Relaxed point defects in MnGaAl2 (I4/mmm)

Each is one defect in a periodic cell, named by the atoms that it adds and removes. Nearby atoms may have rearranged, and its site needn't be the most stable one. Unless it was free, the lattice is the bulk crystal's, which may come from another functional.

One Mn vacancy (Al32Ga16Mn15, net moment 3.6 μB), relaxed in r2SCAN:
63
Lattice="7.6909 7.6909 0 -7.6909 0 -7.9187 -15.3819 15.3819 -15.8374" pbc="T T T"
Al -21.144 15.382 -21.793
Al -15.382 21.144 -21.793
Ga -15.382 15.382 -19.751
Mn -17.3 17.3 -19.806
Al -15.382 13.453 -17.801
Al -13.453 15.382 -17.801
Al -11.536 17.31 -17.819
Al -13.454 19.227 -17.819
Al -9.619 19.227 -17.819
Al -11.536 21.145 -17.819
Mn -15.382 11.565 -15.837
Ga -13.478 13.478 -15.837
Mn -11.565 15.382 -15.837
Ga -9.617 17.308 -15.837
Al -11.536 9.619 -13.856
Al -13.454 11.536 -13.856
Al -9.619 11.536 -13.856
Al -11.536 13.454 -13.856
Al -7.691 13.46 -13.858
Al -9.612 15.382 -13.858
Al -5.769 15.382 -13.858
Al -7.691 17.303 -13.858
Mn -9.609 5.772 -11.869
Ga -11.536 7.691 -11.878
Mn -9.609 9.609 -11.869
Mn -5.772 9.609 -11.869
Ga -11.536 11.536 -11.878
Ga -7.691 11.536 -11.878
Mn -9.609 13.463 -11.887
Mn -5.772 13.463 -11.887
Mn -5.772 17.3 -11.887
Al -7.691 5.769 -9.898
Al -9.612 7.691 -9.898
Al -5.769 7.691 -9.898
Al -7.691 9.612 -9.898
Al -3.845 9.619 -9.9
Al -5.763 11.536 -9.9
Al -1.928 11.536 -9.9
Al -3.845 13.454 -9.9
Mn -7.691 3.817 -7.919
Ga -5.765 5.765 -7.919
Mn -7.691 7.691 -7.919
Mn -3.817 7.691 -7.919
Ga -5.765 9.617 -7.919
Ga -1.904 9.595 -7.919
Mn -3.845 11.536 -7.919
Ga -1.926 13.456 -7.919
Al -1.929 7.691 -5.956
Al 0 9.62 -5.956
Al -3.845 1.928 -5.937
Al -5.763 3.845 -5.937
Al -1.928 3.845 -5.937
Al -3.845 5.763 -5.937
Ga -3.845 0 -3.959
Ga -3.845 3.845 -3.959
Ga 0 3.845 -3.959
Mn 1.919 5.772 -3.95
Ga 0 7.691 -4.005
Al 0 1.929 -1.963
Al 5.762 7.691 -1.963
Ga 1.904 1.904 0
Mn 3.845 3.845 0
Ga 5.787 5.787 0

One Ga vacancy (Al32Ga15Mn16, net moment 1.2 μB), relaxed in r2SCAN:
63
Lattice="7.6909 7.6909 0 -7.6909 0 -7.9187 -15.3819 15.3819 -15.8374" pbc="T T T"
Al -19.224 17.301 -21.789
Al -17.301 19.224 -21.789
Ga -19.219 15.382 -19.797
Mn -17.297 17.297 -19.797
Ga -15.382 19.219 -19.797
Mn -13.385 21.076 -19.797
Al -15.382 13.461 -17.802
Al -13.461 15.382 -17.802
Al -11.539 17.301 -17.805
Al -9.61 19.23 -17.805
Ga -9.598 17.289 -15.87
Mn -15.382 11.536 -15.837
Ga -13.474 13.474 -15.804
Mn -11.536 15.382 -15.837
Al -13.461 7.691 -13.873
Al -11.539 9.61 -13.87
Al -13.463 11.533 -13.87
Al -9.61 11.539 -13.87
Al -11.533 13.463 -13.87
Al -7.691 13.461 -13.873
Al -9.612 15.382 -13.873
Al -7.691 17.303 -13.873
Mn -9.688 9.688 -11.878
Ga -11.536 11.536 -11.878
Ga -7.691 11.544 -11.878
Mn -9.606 13.466 -11.878
Mn -5.775 13.466 -11.878
Ga -7.691 15.382 -11.878
Ga -3.854 15.382 -11.878
Mn -5.775 17.297 -11.878
Al -7.691 5.807 -10.024
Al -9.575 7.691 -10.024
Al -5.807 7.691 -10.024
Al -7.691 9.575 -10.024
Al -3.842 9.61 -9.886
Al -5.772 11.539 -9.886
Al -1.919 11.533 -9.886
Al -3.849 13.463 -9.886
Ga -5.783 5.783 -7.952
Mn -7.691 7.691 -7.98
Ga -5.783 9.598 -7.952
Ga -1.907 13.474 -7.952
Ga -5.783 1.907 -7.886
Mn -7.691 3.845 -7.919
Ga -1.907 5.783 -7.886
Mn -3.845 7.691 -7.919
Mn 0 7.691 -7.857
Ga -1.907 9.598 -7.886
Mn -3.845 11.536 -7.919
Al -5.772 3.849 -5.951
Al -3.849 5.772 -5.951
Al 0 5.807 -5.813
Al -1.884 7.691 -5.813
Al 1.884 7.691 -5.813
Al 0 9.575 -5.813
Ga -3.845 3.845 -3.959
Mn -1.997 5.694 -3.959
Mn 1.997 9.688 -3.959
Al 0 1.921 -1.964
Al 1.919 3.842 -1.968
Al 3.849 5.772 -1.968
Al 5.77 7.691 -1.964
Mn 3.845 3.845 0

One Al vacancy (Al31Ga16Mn16), relaxed in r2SCAN:
63
Lattice="7.6909 7.6909 0 -7.6909 0 -7.9187 -15.3819 15.3819 -15.8374" pbc="T T T"
Ga -17.293 21.148 -23.744
Al -17.292 19.23 -21.77
Ga -19.21 15.379 -19.796
Mn -17.289 17.305 -19.791
Ga -15.367 19.236 -19.795
Mn -13.445 21.158 -19.795
Al -15.367 13.418 -17.859
Al -17.299 11.524 -17.817
Al -17.277 15.373 -17.805
Al -13.457 15.373 -17.805
Al -11.564 17.305 -17.762
Al -11.522 21.15 -17.811
Mn -15.367 15.308 -15.893
Mn -15.367 11.536 -15.83
Ga -13.441 13.457 -15.825
Ga -9.602 13.462 -15.825
Mn -11.529 15.383 -15.827
Ga -9.607 17.305 -15.827
Al -13.442 7.689 -13.851
Al -11.499 9.614 -13.855
Al -13.442 11.539 -13.851
Al -9.523 11.461 -13.851
Al -11.522 13.459 -13.851
Al -9.601 15.38 -13.851
Al -7.676 17.305 -13.851
Al -7.676 13.437 -13.847
Ga -7.676 11.407 -11.957
Ga -11.524 7.688 -11.877
Ga -11.524 11.54 -11.877
Mn -9.598 13.452 -11.876
Mn -5.754 13.452 -11.876
Ga -7.676 15.374 -11.876
Mn -5.754 17.305 -11.873
Mn -9.673 9.614 -11.81
Mn -5.679 9.614 -11.81
Al -9.586 3.855 -9.886
Al -7.676 5.81 -9.941
Al -9.608 7.704 -9.898
Al -5.745 7.704 -9.898
Al -7.676 9.614 -9.903
Al -5.745 11.524 -9.898
Al -3.831 13.459 -9.892
Al -3.789 9.614 -9.843
Mn -7.676 3.92 -7.974
Mn -3.838 3.845 -7.908
Ga -5.75 5.771 -7.907
Mn -7.676 7.692 -7.911
Mn -3.823 7.692 -7.908
Ga -5.745 9.614 -7.908
Mn -3.823 11.536 -7.908
Ga -5.883 1.923 -7.827
Ga -1.779 9.614 -7.827
Al -3.853 1.923 -5.937
Al -3.831 5.769 -5.933
Al 0.015 5.791 -5.929
Al -1.832 7.767 -5.933
Al 1.862 7.767 -5.933
Al 1.862 11.461 -5.933
Ga -3.828 3.849 -3.959
Mn -1.907 5.776 -3.957
Ga 0.015 7.821 -4.038
Al 0.015 1.923 -1.962
Al 1.925 3.855 -1.967
